Relaxed structures from a DFT study of a vacancy of Si next to interstitial Cl in Si (Fd-3m)

They can include metastable forms and reference structures, such as a clean host or a free molecule. Learned potentials proposed many of the starting structures, and made any amorphous part.

A periodic cell (ClSi215, charge +1), relaxed in HSE06:
216
Lattice="16.3327 0 0 0 0 16.3327 0 -16.3327 0" pbc="T T T"
Si 6.121 -15.652 0.687
Si 11.507 -15.69 0.731
Si 0.733 -15.634 0.716
Si 14.317 -12.951 0.659
Si 3.415 -12.923 0.687
Si 8.835 -12.926 0.684
Si 0.682 -10.209 0.682
Si 6.126 -10.202 0.684
Si 11.569 -10.204 0.678
Si 3.4 -7.487 0.684
Si 8.849 -7.486 0.685
Si 14.292 -7.485 0.684
Si 0.682 -4.762 0.681
Si 6.121 -4.77 0.688
Si 11.568 -4.767 0.688
Si 8.826 -2.054 0.696
Si 14.287 -2.065 0.706
Si 3.407 -2.042 0.684
Si 15.656 -14.304 2.049
Si 2.044 -11.569 2.042
Si 7.482 -11.563 2.048
Si 12.923 -11.586 2.025
Si 4.763 -8.845 2.044
Si 10.209 -8.846 2.046
Si 15.653 -8.848 2.041
Si 2.04 -6.125 2.044
Si 7.488 -6.126 2.046
Si 12.933 -6.127 2.048
Si 4.763 -3.406 2.047
Si 10.207 -3.405 2.047
Si 4.768 -14.289 2.051
Si 10.178 -14.281 2.068
Si 15.653 -3.419 2.061
Si 2.071 -0.681 2.068
Si 7.475 -0.682 2.052
Si 12.936 -0.684 2.055
Si 3.423 -15.651 3.424
Si 8.833 -15.658 3.418
Si 14.292 -15.653 3.413
Si 0.682 -12.928 3.402
Si 6.126 -12.927 3.408
Si 11.569 -12.932 3.406
Si 3.403 -10.207 3.404
Si 8.847 -10.205 3.405
Si 14.293 -10.218 3.393
Si 0.681 -7.488 3.405
Si 6.124 -7.485 3.405
Si 11.57 -7.486 3.406
Si 3.399 -4.764 3.406
Si 8.848 -4.766 3.408
Si 14.293 -4.777 3.419
Si 0.682 -2.04 3.404
Si 6.121 -2.046 3.412
Si 11.568 -2.047 3.409
Si 2.042 -14.292 4.765
Si 7.485 -14.287 4.77
Si 12.93 -14.289 4.768
Si 4.763 -11.566 4.766
Si 10.209 -11.564 4.764
Si 15.653 -11.569 4.762
Si 12.932 -8.851 4.76
Si 2.044 -8.846 4.764
Si 7.485 -8.845 4.766
Si 4.763 -6.124 4.765
Si 10.21 -6.126 4.768
Si 15.656 -6.131 4.773
Si 2.04 -3.402 4.767
Si 7.488 -3.405 4.768
Si 12.933 -3.406 4.769
Si 4.772 -0.683 4.779
Si 10.209 -0.681 4.768
Si 15.655 -0.683 4.769
Si 0.682 -15.651 6.126
Si 6.132 -15.651 6.126
Si 11.568 -15.651 6.126
Si 3.4 -12.926 6.123
Si 8.849 -12.926 6.125
Si 14.292 -12.926 6.125
Si 0.681 -10.205 6.123
Si 6.124 -10.205 6.126
Si 11.57 -10.205 6.124
Si 3.403 -7.484 6.126
Si 8.846 -7.484 6.126
Si 14.291 -7.484 6.126
Si 0.681 -4.763 6.129
Si 6.124 -4.763 6.127
Si 11.57 -4.764 6.128
Si 3.4 -2.042 6.129
Si 8.849 -2.043 6.127
Si 14.292 -2.042 6.127
Si 4.772 -14.286 7.473
Si 10.209 -14.287 7.485
Si 15.655 -14.286 7.484
Si 2.04 -11.567 7.486
Si 7.488 -11.564 7.484
Si 12.933 -11.562 7.484
Si 4.763 -8.845 7.487
Si 10.21 -8.843 7.485
Si 15.656 -8.838 7.48
Si 2.044 -6.123 7.488
Si 7.485 -6.124 7.487
Si 12.932 -6.118 7.493
Si 4.763 -3.403 7.487
Si 10.209 -3.405 7.488
Si 15.653 -3.4 7.49
Si 2.043 -0.677 7.488
Si 7.485 -0.682 7.482
Si 12.93 -0.679 7.484
Si 3.423 -15.651 8.828
Si 8.833 -15.643 8.834
Si 14.292 -15.648 8.839
Si 0.682 -12.929 8.849
Si 6.121 -12.923 8.84
Si 11.568 -12.922 8.844
Si 3.399 -10.204 8.846
Si 8.848 -10.202 8.844
Si 14.293 -10.192 8.834
Si 0.681 -7.481 8.847
Si 6.124 -7.484 8.847
Si 11.57 -7.482 8.847
Si 3.403 -4.762 8.848
Si 8.847 -4.763 8.847
Si 6.126 -2.042 8.844
Si 11.569 -2.036 8.846
Si 14.293 -4.751 8.86
Si 0.682 -2.041 8.851
Si 2.071 -14.287 10.184
Si 7.475 -14.287 10.201
Si 12.936 -14.284 10.197
Si 4.763 -11.563 10.205
Si 10.207 -11.564 10.206
Si 15.653 -11.55 10.191
Si 2.04 -8.844 10.208
Si 7.488 -8.843 10.206
Si 12.933 -8.842 10.204
Si 4.763 -6.124 10.208
Si 10.209 -6.122 10.206
Si 15.653 -6.121 10.211
Si 2.044 -3.4 10.211
Si 7.482 -3.406 10.204
Si 12.923 -3.383 10.228
Si 4.768 -0.68 10.201
Si 10.179 -0.688 10.185
Si 15.656 -0.664 10.203
Si 0.733 -15.668 11.536
Si 11.508 -15.611 11.521
Si 14.287 -12.904 11.546
Si 6.121 -15.65 11.565
Si 3.407 -12.926 11.568
Si 8.826 -12.914 11.556
Si 0.682 -10.207 11.571
Si 6.121 -10.199 11.565
Si 11.568 -10.202 11.564
Si 3.4 -7.481 11.568
Si 8.849 -7.483 11.568
Si 14.292 -7.483 11.568
Si 0.682 -4.76 11.57
Si 6.126 -4.767 11.568
Si 11.569 -4.765 11.574
Si 3.415 -2.045 11.565
Si 8.835 -2.042 11.568
Si 14.317 -2.017 11.593
Si 15.878 -14.097 12.739
Si 12.712 -0.792 12.818
Si 4.768 -14.286 12.928
Si 10.163 -14.283 12.925
Si 7.475 -11.559 12.929
Si 12.937 -11.556 12.926
Si 2.071 -11.543 12.929
Si 4.772 -8.831 12.928
Si 10.209 -8.843 12.929
Si 15.655 -8.842 12.928
Si 2.042 -6.123 12.933
Si 7.485 -6.129 12.929
Si 12.93 -6.126 12.931
Si 4.768 -3.409 12.931
Si 10.178 -3.426 12.923
Si 15.656 -3.407 12.946
Si 2.067 -0.681 12.929
Si 7.473 -0.683 12.927
Si 3.417 -15.651 14.292
Si 8.821 -15.651 14.293
Cl 13.781 -15.651 14.293
Si 0.733 -12.895 14.309
Si 6.121 -12.923 14.291
Si 11.507 -12.879 14.253
Si 3.423 -10.186 14.292
Si 8.833 -10.192 14.285
Si 14.292 -10.197 14.29
Si 0.682 -7.484 14.292
Si 6.132 -7.484 14.293
Si 11.568 -7.484 14.292
Si 3.423 -4.783 14.293
Si 8.833 -4.776 14.3
Si 14.292 -4.771 14.295
Si 0.733 -2.074 14.275
Si 11.508 -2.089 14.332
Si 6.121 -2.046 14.294
Si 15.656 -11.562 15.639
Si 2.067 -14.287 15.656
Si 7.473 -14.285 15.658
Si 4.768 -11.56 15.654
Si 10.179 -11.543 15.662
Si 2.042 -8.846 15.652
Si 7.485 -8.84 15.656
Si 12.93 -8.842 15.654
Si 4.772 -6.138 15.657
Si 10.209 -6.126 15.656
Si 15.655 -6.127 15.657
Si 2.071 -3.426 15.656
Si 7.475 -3.41 15.656
Si 12.936 -3.413 15.659
Si 4.768 -0.683 15.657
Si 10.164 -0.685 15.66
Si 12.712 -14.176 15.767
Si 15.879 -0.873 15.847
